Relaxed structures: R-3 NaBiO3(0001) on Pm-3m BaSnO3(100)

3 cells of NaBiO3(0001) on 5 of BaSnO3(100), with [1-210] along [011]; the film is strained by +4.5% and +0.6% in the plane and −1.7% along its normal. The learned potential PET-MAD placed the film on the substrate, for up to three pairs of terminations. DFT then relaxed up to 6 Å on each side of the interface, with the rest of the substrate held and the rest of the film rigid, and the same atoms of each slab alone.

The interface (25 Ba, 24 Bi, 24 Na, 147 O and 25 Sn atoms), relaxed in r2SCAN+rVV10:
245
Lattice="4.1233 4.1233 0 -12.3698 8.2465 0 0 0 53.76" pbc="T T F"
O -2.065 2.06 7.221
O 2.059 2.06 7.221
O -6.188 6.183 7.221
O -2.065 6.183 7.221
O -6.188 10.307 7.221
Ba -4.122 4.122 7.346
Ba 0.001 4.122 7.346
Ba -12.368 8.245 7.346
Ba -8.245 8.245 7.346
Ba -4.122 8.245 7.346
Sn -2.063 2.059 9.261
O 0 2.06 9.282
Sn 2.061 2.059 9.261
O -2.061 4.122 9.282
O 2.062 4.122 9.282
O -8.246 6.183 9.282
Sn -6.186 6.183 9.261
O -4.123 6.183 9.282
Sn -2.063 6.183 9.261
O 0 6.183 9.282
O -10.308 8.245 9.282
O -6.184 8.245 9.282
O -2.061 8.245 9.282
O -8.247 10.306 9.282
Sn -6.186 10.306 9.261
O -2.063 2.062 11.331
O 2.061 2.062 11.331
O -6.186 6.185 11.331
O -2.063 6.185 11.331
O -6.186 10.309 11.331
Ba -4.126 4.12 11.36
Ba -0.003 4.12 11.36
Ba 4.121 4.12 11.36
Ba -8.249 8.244 11.36
Ba -4.126 8.244 11.36
Sn -2.062 2.062 13.395
O 0 2.062 13.395
Sn 2.062 2.062 13.395
O -6.185 4.123 13.395
O -2.062 4.123 13.395
O 2.062 4.123 13.395
O -8.247 6.185 13.395
Sn -6.185 6.185 13.395
O -4.123 6.185 13.395
Sn -2.062 6.185 13.395
O 0 6.185 13.395
O -10.308 8.246 13.395
O -6.185 8.246 13.395
O -8.246 10.308 13.395
Sn -6.185 10.308 13.395
Ba 0 0 15.456
O -2.062 2.062 15.456
O 2.062 2.062 15.456
Ba -4.123 4.123 15.456
Ba 0 4.123 15.456
O -6.185 6.185 15.456
O -2.062 6.185 15.456
Ba -8.246 8.246 15.456
Ba -4.123 8.246 15.456
O -6.185 10.308 15.456
Sn -2.062 2.062 17.518
O 0 2.062 17.518
Sn 2.062 2.062 17.518
O -6.185 4.123 17.518
O -2.062 4.123 17.518
O 2.062 4.123 17.518
O -8.247 6.185 17.518
Sn -6.185 6.185 17.518
O -4.123 6.185 17.518
Sn -2.062 6.185 17.518
O 0 6.185 17.518
O -10.308 8.246 17.518
O -6.185 8.246 17.518
O -8.246 10.308 17.518
Sn -6.185 10.308 17.518
Ba 0 0 19.579
O -2.062 2.062 19.579
O 2.062 2.062 19.579
Ba -4.123 4.123 19.579
Ba 0 4.123 19.579
O -6.185 6.185 19.579
O -2.062 6.185 19.579
Ba -8.246 8.246 19.579
Ba -4.123 8.246 19.579
O -6.185 10.308 19.579
Sn -2.056 2.06 21.648
O -0.003 2.064 21.626
Sn 2.058 2.062 21.639
O -6.176 4.127 21.625
O -2.054 4.123 21.636
O 2.06 4.125 21.62
O -8.246 6.179 21.61
Sn -6.188 6.188 21.641
O -4.122 6.189 21.642
Sn -2.055 6.188 21.638
O 0.007 6.195 21.621
O -10.315 8.246 21.635
O -6.186 8.243 21.62
O -8.248 10.301 21.634
Sn -6.186 10.304 21.637
O -2.07 2.037 23.724
O 2.044 2.102 23.685
Ba -4.105 4.13 23.655
Ba 4.1 4.128 23.716
O -6.222 6.194 23.705
O -2.04 6.182 23.687
Ba -8.252 8.219 23.712
Ba -4.118 8.249 23.745
O -6.135 10.292 23.683
Ba 0.01 4.136 23.761
O 0.015 2.097 25.634
O -6.112 4.14 25.633
O -10.359 8.223 25.633
O -6.143 8.244 25.65
O -8.266 10.267 25.575
O -2.102 4.158 25.724
O -4.096 6.144 25.703
Sn -2.038 6.221 25.742
O 0.02 6.25 25.716
Sn -10.293 10.246 25.724
Sn -6.255 10.305 25.723
Sn -2.032 2.079 25.796
O -8.278 6.209 25.839
Sn -6.181 6.19 25.761
O 2.085 4.104 25.855
Na -4.057 4.21 27.009
O -5.79 5.582 27.945
O -2.665 2.51 28.006
O -1.811 6.506 27.955
O -9.732 9.851 28.042
Na 2.152 3.776 28.101
Na -8.595 6.336 28.084
O -6.689 10.855 28.072
O -0.38 1.078 28.208
O -0.024 3.903 28.207
O -7.252 8.012 28.177
O -4.246 8.287 28.158
Bi -0.176 5.739 29.112
Bi -11.072 8.62 29.117
Bi -5.646 7.225 29.288
Bi -2.519 8.114 29.292
Bi -7.898 9.572 29.339
Bi -1.073 2.611 29.521
O -4.848 3.368 30.215
O -9.368 8.352 30.329
O -8.145 11.385 30.336
O -6.784 5.803 30.424
O 0.671 1.923 30.521
O -1.323 4.501 30.473
O 1.513 5.589 30.473
O -3.894 6.936 30.458
O -6.25 8.855 30.525
Na -3.404 4.894 31.441
Na 2.143 3.53 31.491
Na -8.853 6.305 31.489
Na -0.154 5.86 32.401
Na -11.155 8.656 32.406
Na -5.64 7.281 32.479
O -0.913 0.798 33.301
O -2.784 3.399 33.291
O 0.43 3.779 33.285
O -5.067 5.153 33.285
O -2.288 6.296 33.301
O -7.785 7.67 33.301
O -4.159 8.897 33.291
O -9.657 10.271 33.291
O -6.442 10.651 33.285
Bi -1.074 2.654 34.287
Bi -2.448 8.151 34.287
Bi -7.946 9.526 34.287
Bi 2.102 3.593 34.647
Bi -3.396 4.968 34.647
Bi -8.894 6.342 34.647
O 0.596 2.468 35.649
O -4.902 3.842 35.649
O -1.685 4.221 35.642
O 1.94 5.449 35.633
O -7.182 5.596 35.642
O -3.558 6.823 35.633
O -9.056 8.197 35.633
O -6.276 9.34 35.649
O -8.557 11.093 35.642
Na -0.182 5.857 36.559
Na -5.679 7.232 36.559
Na -11.177 8.606 36.559
Na -1.082 2.68 37.492
Na -2.456 8.177 37.492
Na -7.954 9.552 37.492
O -0.486 0.572 38.405
O -3.204 3.089 38.421
O 0.422 4.316 38.412
O -5.075 5.69 38.412
O -1.861 6.069 38.405
O -10.573 7.064 38.412
O -7.358 7.444 38.405
O -4.578 8.587 38.421
O -10.076 9.961 38.421
Bi 2.133 3.57 39.408
Bi -3.364 4.944 39.408
Bi -8.862 6.319 39.408
Bi -0.189 5.884 39.767
Bi -5.687 7.258 39.767
Bi -11.184 8.633 39.767
O 1.024 2.242 40.754
O -4.474 3.616 40.754
O -1.695 4.759 40.77
O 1.523 5.138 40.763
O -7.192 6.133 40.77
O -3.975 6.512 40.763
O -9.473 7.886 40.763
O -5.849 9.114 40.754
O -8.567 11.631 40.77
Na -1.098 2.65 41.679
Na -2.472 8.148 41.679
Na -7.97 9.523 41.679
Na 2.102 3.623 42.633
Na -3.395 4.997 42.633
Na -8.893 6.372 42.633
O -0.492 1.103 43.588
O -2.845 2.906 43.597
O -0.008 4.06 43.606
O -5.505 5.435 43.606
O -1.867 6.6 43.588
O -7.364 7.975 43.588
O -4.219 8.404 43.597
O -9.717 9.778 43.597
O -6.88 10.932 43.606
Bi -0.186 5.886 44.686
Bi -5.684 7.26 44.686
Bi -11.181 8.634 44.686
Bi -1.132 2.705 44.855
Bi -2.506 8.203 44.855
Bi -8.004 9.578 44.855
O 0.539 2.005 45.927
O -4.959 3.38 45.927
O -1.309 4.508 45.925
O 1.55 5.688 45.92
O -6.807 5.883 45.925
O -3.947 7.062 45.92
O -9.445 8.437 45.92
O -6.333 8.877 45.927
O -8.182 11.38 45.925
Na 2.056 3.578 46.543
Na -3.442 4.953 46.543
Na -8.94 6.327 46.543

The strained slab of R-3 NaBiO3(0001) alone (24 Bi, 24 Na and 72 O atoms), relaxed in r2SCAN+rVV10:
120
Lattice="4.1233 4.1233 0 -12.3698 8.2465 0 0 0 33.6" pbc="T T F"
Na 2.194 3.574 7.28
Na -3.305 4.95 7.279
Na -8.803 6.323 7.28
O -0.411 1.027 7.906
O -2.796 2.84 7.914
O 0.063 4.021 7.912
O -5.435 5.395 7.912
O -1.785 6.524 7.906
O -7.283 7.899 7.906
O -4.171 8.336 7.914
O -9.668 9.71 7.913
O -6.81 10.892 7.912
Bi -0.115 5.824 8.98
Bi -5.614 7.198 8.98
Bi -11.112 8.572 8.98
Bi -1.061 2.643 9.149
Bi -2.436 8.141 9.149
Bi -7.934 9.515 9.148
O 0.615 1.931 10.249
O -4.883 3.305 10.249
O -1.242 4.461 10.23
O 1.6 5.622 10.237
O -6.74 5.835 10.229
O -3.898 6.995 10.237
O -9.396 8.369 10.237
O -6.258 8.803 10.249
O -8.115 11.332 10.229
Na 2.142 3.531 11.185
Na -3.355 4.905 11.185
Na -8.854 6.28 11.185
Na -0.145 5.887 12.165
Na -5.641 7.263 12.166
Na -11.139 8.638 12.166
O -0.901 0.801 13.07
O -2.772 3.402 13.061
O 0.442 3.781 13.055
O -5.055 5.156 13.055
O -2.276 6.299 13.07
O -7.773 7.673 13.07
O -4.147 8.9 13.061
O -9.645 10.274 13.061
O -6.43 10.653 13.055
Bi -1.062 2.656 14.057
Bi -2.436 8.154 14.057
Bi -7.934 9.528 14.057
Bi 2.114 3.596 14.417
Bi -3.384 4.97 14.417
Bi -8.882 6.345 14.417
O 0.608 2.471 15.419
O -4.89 3.845 15.419
O -1.673 4.224 15.412
O 1.952 5.451 15.403
O -7.17 5.598 15.412
O -3.546 6.826 15.403
O -9.044 8.2 15.403
O -6.264 9.343 15.419
O -8.545 11.096 15.412
Na -0.17 5.86 16.329
Na -5.667 7.234 16.329
Na -11.165 8.609 16.329
Na -1.07 2.682 17.262
Na -2.444 8.18 17.262
Na -7.942 9.554 17.262
O -0.474 0.574 18.175
O -3.192 3.092 18.191
O 0.434 4.318 18.182
O -5.063 5.693 18.182
O -1.849 6.072 18.175
O -10.561 7.067 18.182
O -7.346 7.446 18.175
O -4.566 8.589 18.191
O -10.064 9.964 18.191
Bi 2.145 3.572 19.178
Bi -3.352 4.947 19.178
Bi -8.85 6.321 19.178
Bi -0.177 5.887 19.537
Bi -5.675 7.261 19.537
Bi -11.172 8.635 19.537
O 1.036 2.244 20.524
O -4.462 3.619 20.524
O -1.683 4.761 20.54
O 1.534 5.14 20.533
O -7.18 6.136 20.54
O -3.963 6.515 20.533
O -9.461 7.889 20.533
O -5.837 9.116 20.524
O -8.555 11.633 20.54
Na -1.086 2.653 21.449
Na -2.46 8.151 21.449
Na -7.958 9.525 21.449
Na 2.114 3.625 22.403
Na -3.383 5 22.403
Na -8.881 6.374 22.403
O -0.48 1.105 23.358
O -2.833 2.909 23.367
O 0.004 4.063 23.376
O -5.493 5.437 23.376
O -1.855 6.603 23.358
O -7.352 7.978 23.358
O -4.207 8.406 23.367
O -9.705 9.781 23.367
O -6.868 10.935 23.376
Bi -0.174 5.888 24.456
Bi -5.672 7.263 24.456
Bi -11.169 8.637 24.456
Bi -1.12 2.708 24.625
Bi -2.494 8.206 24.625
Bi -7.992 9.58 24.625
O 0.551 2.008 25.697
O -4.947 3.382 25.697
O -1.297 4.511 25.694
O 1.562 5.69 25.69
O -6.795 5.885 25.694
O -3.935 7.065 25.69
O -9.433 8.439 25.69
O -6.321 8.88 25.697
O -8.17 11.383 25.694
Na 2.068 3.581 26.313
Na -3.43 4.955 26.313
Na -8.928 6.33 26.313

The interface (25 Ba, 24 Bi, 24 Na, 147 O and 25 Sn atoms), relaxed in r2SCAN+rVV10:
245
Lattice="4.1233 4.1233 0 -12.3698 8.2465 0 0 0 53.76" pbc="T T F"
Sn -2.063 2.06 7.084
O -0.001 2.059 7.065
Sn 2.06 2.06 7.084
O -6.182 4.121 7.065
O -2.059 4.122 7.065
O 2.064 4.122 7.065
O -8.248 6.182 7.065
Sn -6.187 6.184 7.084
O -4.124 6.182 7.065
Sn -2.063 6.184 7.084
O -0.001 6.182 7.065
O -10.306 8.245 7.065
O -6.182 8.245 7.065
O -8.248 10.306 7.065
Sn -6.187 10.307 7.084
O -2.062 2.061 9.11
O 2.062 2.061 9.11
Ba -4.125 4.12 9.056
Ba -0.002 4.12 9.056
Ba 4.122 4.12 9.056
O -6.185 6.184 9.11
O -2.062 6.184 9.11
Ba -8.248 8.243 9.056
Ba -4.125 8.243 9.056
O -6.185 10.307 9.11
Sn -2.061 2.06 11.172
O 0.001 2.061 11.166
O -6.183 4.122 11.167
O -2.059 4.122 11.167
O 2.064 4.122 11.167
O -8.246 6.184 11.166
Sn -6.184 6.183 11.172
O -4.123 6.185 11.166
Sn -2.061 6.183 11.172
O 0.001 6.184 11.166
O -10.306 8.245 11.167
O -6.183 8.245 11.167
Sn -10.307 10.306 11.172
O -8.246 10.308 11.166
Sn -6.184 10.306 11.172
Ba 0 0 13.226
O -2.062 2.062 13.226
O 2.062 2.062 13.226
Ba -4.123 4.123 13.226
Ba 0 4.123 13.226
O -6.185 6.185 13.226
O -2.062 6.185 13.226
Ba -8.246 8.246 13.226
Ba -4.123 8.246 13.226
O -6.185 10.308 13.226
Sn -2.062 2.062 15.288
O 0 2.062 15.288
Sn 2.062 2.062 15.288
O -6.185 4.123 15.288
O -2.062 4.123 15.288
O 2.062 4.123 15.288
O -8.247 6.185 15.288
Sn -6.185 6.185 15.288
O -4.123 6.185 15.288
Sn -2.062 6.185 15.288
O 0 6.185 15.288
O -10.308 8.246 15.288
O -6.185 8.246 15.288
O -8.246 10.308 15.288
Sn -6.185 10.308 15.288
Ba 0 0 17.35
O -2.062 2.062 17.35
O 2.062 2.062 17.35
Ba -4.123 4.123 17.35
Ba 0 4.123 17.35
O -6.185 6.185 17.35
O -2.062 6.185 17.35
Ba -8.246 8.246 17.35
Ba -4.123 8.246 17.35
O -6.185 10.308 17.35
Sn -2.062 2.062 19.411
O 0 2.062 19.411
Sn 2.062 2.062 19.411
O -6.185 4.123 19.411
O -2.062 4.123 19.411
O 2.062 4.123 19.411
O -8.247 6.185 19.411
Sn -6.185 6.185 19.411
O -4.123 6.185 19.411
Sn -2.062 6.185 19.411
O 0 6.185 19.411
O -10.308 8.246 19.411
O -6.185 8.246 19.411
O -8.246 10.308 19.411
Sn -6.185 10.308 19.411
Ba -0.001 0.008 21.463
O -2.061 2.064 21.465
O 2.054 2.067 21.451
Ba -4.132 4.125 21.491
Ba -0.011 4.136 21.474
O -6.168 6.165 21.48
O -2.078 6.199 21.485
Ba -8.234 8.237 21.462
Ba -4.115 8.232 21.484
O -6.178 10.306 21.455
Sn -2.062 2.067 23.544
O 0.007 2.066 23.518
Sn 2.07 2.069 23.502
O -2.078 4.118 23.494
O 2.077 4.131 23.492
O -8.248 6.168 23.484
O -0.003 6.172 23.518
O -6.197 8.244 23.504
O -10.298 8.255 23.489
O -8.239 10.323 23.466
Sn -6.18 10.313 23.517
Sn -6.199 6.184 23.576
O -4.132 6.195 23.587
Sn -2.061 6.167 23.588
O -2.056 8.237 23.592
Ba -8.308 8.353 25.525
O -10.253 10.33 25.512
O -6.194 10.33 25.524
O -2.048 2.054 25.562
Ba 0.125 4.031 25.567
Ba -4.147 4.087 25.593
O -2.021 6.098 25.616
O -6.274 6.24 25.606
Ba -12.351 8.241 25.566
Ba -4.185 8.258 25.556
Na -1.769 5.609 27.756
Na -6.76 6.46 27.758
O -7.91 10.086 28.146
O -4.14 2.82 28.207
O 1.838 4.392 28.152
O -9.018 7.148 28.242
O -5.469 8.265 28.197
O 1.291 1.352 28.274
O -1.024 3.386 28.253
O -3.941 5.708 28.286
O -2.453 8.42 28.281
Na -8.448 12.158 29.012
Bi -2.455 2.107 29.203
Bi -9.327 8.958 29.283
Bi -3.939 7.483 29.449
Bi -6.147 9.89 29.382
Bi 0.717 3.055 29.457
Bi -4.87 4.295 29.62
O -0.72 1.771 30.434
O -10.582 7.61 30.432
O 0.554 4.875 30.511
O -7.615 8.761 30.518
O -9.868 10.678 30.472
O -3.103 3.635 30.583
O -4.534 9.171 30.59
O -5.102 6.148 30.657
O -2.197 7.24 30.673
Na -1.563 5.204 31.608
Na -7.16 6.678 31.611
Na 3.919 3.926 31.747
Na -2.545 2.109 32.519
Na -3.879 7.614 32.649
Na -9.361 9.012 32.575
O 2.193 4.13 33.446
O -3.305 5.505 33.446
O -8.803 6.879 33.446
O 0.849 1.15 33.461
O -1.022 3.751 33.452
O -6.519 5.126 33.452
O -0.525 6.648 33.461
O -6.023 8.022 33.461
O -7.894 10.623 33.452
Bi 0.689 3.005 34.448
Bi -4.809 4.38 34.448
Bi -6.183 9.877 34.448
Bi 3.865 3.945 34.808
Bi -1.633 5.319 34.808
Bi -7.131 6.694 34.808
O -0.421 1.677 35.794
O 2.359 2.82 35.81
O -3.139 4.194 35.81
O 0.078 4.573 35.803
O -5.42 5.947 35.803
O -1.795 7.175 35.794
O -10.917 7.322 35.803
O -7.293 8.549 35.794
O -4.513 9.692 35.81
Na -2.542 2.086 36.719
Na -3.917 7.584 36.719
Na -9.414 8.958 36.719
Na 0.681 3.031 37.653
Na -4.817 4.406 37.653
Na -6.191 9.904 37.653
O -1.441 3.441 38.582
O 2.185 4.668 38.572
O -6.939 4.815 38.582
O -3.313 6.042 38.572
O -0.098 6.421 38.566
O -8.81 7.416 38.572
O -5.596 7.796 38.566
O -11.093 9.17 38.566
O -8.313 10.313 38.582
Bi 3.896 3.922 39.569
Bi -1.602 5.296 39.569
Bi -7.099 6.67 39.569
Bi -2.55 2.112 39.928
Bi -3.924 7.61 39.928
Bi -9.422 8.985 39.928
O -0.838 1.366 40.924
O -2.712 3.968 40.914
O 0.068 5.111 40.93
O -5.43 6.485 40.93
O -2.212 6.864 40.924
O -10.927 7.859 40.93
O -7.71 8.238 40.924
O -4.086 9.466 40.914
O -9.584 10.84 40.914
Na 0.665 3.002 41.84
Na -4.833 4.377 41.84
Na -6.207 9.874 41.84
Na 3.865 3.975 42.794
Na -1.633 5.349 42.794
Na -7.13 6.723 42.794
O 1.271 1.455 43.749
O -4.227 2.829 43.749
O -5.601 8.327 43.749
O -1.082 3.258 43.758
O 1.755 4.412 43.766
O -6.58 4.633 43.758
O -3.743 5.787 43.766
O -9.24 7.161 43.766
O -7.954 10.13 43.758
Bi -2.547 2.114 44.847
Bi -3.921 7.612 44.847
Bi -9.419 8.986 44.847
Bi 0.631 3.057 45.015
Bi -4.867 4.432 45.015
Bi -6.242 9.929 45.015
O -0.81 1.916 46.081
O 2.302 2.357 46.088
O -3.196 3.732 46.088
O 0.453 4.86 46.085
O -5.045 6.235 46.085
O -2.185 7.414 46.081
O -10.542 7.609 46.085
O -7.682 8.789 46.081
O -4.57 9.229 46.088
Na 3.818 3.93 46.704
Na -1.679 5.305 46.704
Na -7.177 6.679 46.704
